Relaxed crystal structures

Mg2VO4 (I41/amd), relaxed in HSE06:
{"group": "I4_1/amd", "origin": 2, "cell": {"a": 5.836, "c": 8.446}, "sites": [["Mg", "8c", 0, 0, 0], ["V", "4b", 0, 0.25, 0.375], ["O", "16h", 0, 0.0028, 0.2463]]}

Sr2GeO4 (Fd-3m), relaxed in HSE06:
{"group": "Fd-3m", "origin": 2, "cell": {"a": 9.408}, "sites": [["Sr", "16d", 0.5, 0.5, 0.5], ["Ge", "8a", 0.125, 0.125, 0.125], ["O", "32e", 0.2351, 0.2351, 0.2351]]}

ZnFe2O4 (Fd-3m), relaxed in HSEsol:
{"group": "Fd-3m", "origin": 2, "cell": {"a": 8.37}, "sites": [["Zn", "8a", 0.125, 0.125, 0.125], ["Fe", "16d", 0.5, 0.5, 0.5], ["O", "32e", 0.2601, 0.2601, 0.2601]]}
